Relaxed surfaces of SbP3In4 (I-42m)

Miller indices refer to the conventional cell with roughly a = 6.0 Å, c = 12.1 Å. A slab's termination, or an adsorbate's site, needn't be the most stable one. Unless it was free, the lattice is the bulk crystal's, which may come from another functional.

A (102) slab with O added as an adsorbate (16 In, 1 O, 12 P and 4 Sb atoms), relaxed in r2SCAN+rVV10 with the first 16 atoms held:
33
Lattice="6.046 0 0 0 17.075 0 0 0 20.9829" pbc="T T F"
Sb 3.051 2.141 5.55
P 3.071 10.748 5.807
P 3.045 6.314 5.867
P 2.997 14.847 5.89
In 2.001 8.546 6.409
In 1.642 4.339 6.569
In 1.767 12.753 6.595
In 1.77 16.948 6.564
In 4.431 2.099 8.028
In 4.308 10.785 8.042
In 4.48 14.919 7.983
In 4.297 6.231 8.095
Sb 5.914 8.509 8.16
P 5.899 12.788 8.248
P 5.898 17.057 8.209
P 5.884 4.215 8.337
P 2.74 2.117 10.056
P 2.907 10.592 10.221
P 2.894 6.343 10.281
In 1.373 4.266 10.41
In 1.357 12.629 10.414
Sb 2.967 14.92 10.395
In 1.174 0.027 10.491
In 1.473 8.481 10.484
In 4.827 10.583 11.848
In 4.331 2.465 11.916
In 4.816 6.484 11.906
In 5.181 14.67 12.093
P 0.025 8.523 12.599
P 0.165 12.475 12.669
O 4.608 0.625 12.81
P 6.028 16.949 12.813
Sb 0.078 4.249 12.961

A (102) slab with O added as an adsorbate (16 In, 1 O, 12 P and 4 Sb atoms), relaxed in r2SCAN+rVV10 with the first 16 atoms held:
33
Lattice="6.046 0 0 0 17.075 0 0 0 20.9829" pbc="T T F"
Sb 3.051 2.141 5.55
P 3.071 10.748 5.807
P 3.045 6.314 5.867
P 2.997 14.847 5.89
In 2.001 8.546 6.409
In 1.642 4.339 6.569
In 1.767 12.753 6.595
In 1.77 16.948 6.564
In 4.431 2.099 8.028
In 4.308 10.785 8.042
In 4.48 14.919 7.983
In 4.297 6.231 8.095
Sb 5.914 8.509 8.16
P 5.899 12.788 8.248
P 5.898 17.057 8.209
P 5.884 4.215 8.337
P 2.852 2.154 10.136
P 2.881 10.639 10.234
In 1.28 0.129 10.334
P 2.88 6.355 10.281
In 1.312 12.67 10.44
Sb 2.955 14.953 10.371
In 1.378 4.252 10.467
In 1.469 8.496 10.493
In 4.8 6.443 11.933
In 4.804 10.628 11.873
In 4.539 2.093 12.012
In 5.027 14.763 12.217
P 5.995 0.051 12.559
P 6.032 8.546 12.58
P 0.108 12.584 12.704
Sb 0.051 4.203 12.992
O 0.957 0.323 13.651

A (102) slab with O added as an adsorbate (16 In, 1 O, 12 P and 4 Sb atoms), relaxed in r2SCAN+rVV10 with the first 16 atoms held:
33
Lattice="6.046 0 0 0 17.075 0 0 0 20.9829" pbc="T T F"
Sb 3.051 2.141 5.55
P 3.071 10.748 5.807
P 3.045 6.314 5.867
P 2.997 14.847 5.89
In 2.001 8.546 6.409
In 1.642 4.339 6.569
In 1.767 12.753 6.595
In 1.77 16.948 6.564
In 4.431 2.099 8.028
In 4.308 10.785 8.042
In 4.48 14.919 7.983
In 4.297 6.231 8.095
Sb 5.914 8.509 8.16
P 5.899 12.788 8.248
P 5.898 17.057 8.209
P 5.884 4.215 8.337
P 2.867 2.14 10.152
P 2.893 10.652 10.233
P 2.891 6.336 10.266
Sb 2.892 14.907 10.323
In 1.284 0.118 10.379
In 1.517 8.494 10.438
In 1.269 12.637 10.444
In 1.386 4.243 10.463
In 4.671 2.012 11.922
In 4.729 6.377 12
In 4.738 10.784 11.963
In 5.025 14.903 12.073
P 5.984 8.577 12.491
P 0.035 0.042 12.605
P 0.078 12.732 12.714
Sb 0.061 4.171 12.987
O 0.712 8.567 13.785

A (102) slab with S added as an adsorbate (16 In, 12 P, 1 S and 4 Sb atoms), relaxed in r2SCAN+rVV10 with the first 16 atoms held:
33
Lattice="6.046 0 0 0 17.075 0 0 0 20.9829" pbc="T T F"
Sb 3.051 2.141 5.55
P 3.071 10.748 5.807
P 3.045 6.314 5.867
P 2.997 14.847 5.89
In 2.001 8.546 6.409
In 1.642 4.339 6.569
In 1.767 12.753 6.595
In 1.77 16.948 6.564
In 4.431 2.099 8.028
In 4.308 10.785 8.042
In 4.48 14.919 7.983
In 4.297 6.231 8.095
Sb 5.914 8.509 8.16
P 5.899 12.788 8.248
P 5.898 17.057 8.209
P 5.884 4.215 8.337
P 2.866 2.192 10.101
In 1.388 0.151 10.212
P 2.895 10.623 10.236
P 2.82 6.314 10.282
In 1.372 12.681 10.428
Sb 3.053 14.971 10.438
In 1.276 4.205 10.53
In 1.459 8.478 10.499
In 4.826 10.639 11.87
In 4.72 6.426 11.955
In 5.263 14.847 12.207
In 4.096 1.938 12.312
P 0.137 0.207 12.427
P 6.007 8.525 12.575
P 0.177 12.587 12.696
Sb 5.882 4.115 13.032
S 1.786 0.739 13.595

A (102) slab with S added as an adsorbate (16 In, 12 P, 1 S and 4 Sb atoms), relaxed in r2SCAN+rVV10 with the first 16 atoms held:
33
Lattice="6.046 0 0 0 17.075 0 0 0 20.9829" pbc="T T F"
Sb 3.051 2.141 5.55
P 3.071 10.748 5.807
P 3.045 6.314 5.867
P 2.997 14.847 5.89
In 2.001 8.546 6.409
In 1.642 4.339 6.569
In 1.767 12.753 6.595
In 1.77 16.948 6.564
In 4.431 2.099 8.028
In 4.308 10.785 8.042
In 4.48 14.919 7.983
In 4.297 6.231 8.095
Sb 5.914 8.509 8.16
P 5.899 12.788 8.248
P 5.898 17.057 8.209
P 5.884 4.215 8.337
P 2.794 2.132 10.081
P 2.905 10.595 10.224
P 2.901 6.344 10.277
In 1.39 4.263 10.412
In 1.355 12.63 10.426
Sb 2.924 14.961 10.372
In 1.163 0.122 10.467
In 1.475 8.476 10.485
In 4.83 6.437 11.903
In 4.828 10.557 11.852
In 5.134 14.655 12.038
In 4.324 2.326 12.051
P 0.022 8.496 12.595
P 0.136 12.479 12.668
Sb 0.096 4.2 12.941
P 0.206 16.771 12.86
S 4.287 0.333 13.455

A (102) slab (16 In, 12 P and 4 Sb atoms), relaxed in r2SCAN+rVV10 with the first 16 atoms held:
32
Lattice="6.046 0 0 0 17.075 0 0 0 20.9829" pbc="T T F"
Sb 3.051 2.141 5.55
P 3.071 10.748 5.807
P 3.045 6.314 5.867
P 2.997 14.847 5.89
In 2.001 8.546 6.409
In 1.642 4.339 6.569
In 1.767 12.753 6.595
In 1.77 16.948 6.564
In 4.431 2.099 8.028
In 4.308 10.785 8.042
In 4.48 14.919 7.983
In 4.297 6.231 8.095
Sb 5.914 8.509 8.16
P 5.899 12.788 8.248
P 5.898 17.057 8.209
P 5.884 4.215 8.337
P 2.853 2.122 10.143
P 2.872 10.618 10.233
P 2.872 6.349 10.273
Sb 2.884 14.9 10.316
In 1.266 0.102 10.389
In 1.284 12.623 10.44
In 1.396 4.237 10.462
In 1.457 8.485 10.497
In 4.652 1.986 11.912
In 4.788 6.46 11.92
In 4.79 10.646 11.879
In 5.015 14.858 12.065
P 0.015 0.012 12.613
P 6.023 8.557 12.586
P 0.036 12.659 12.671
Sb 0.011 4.188 12.938
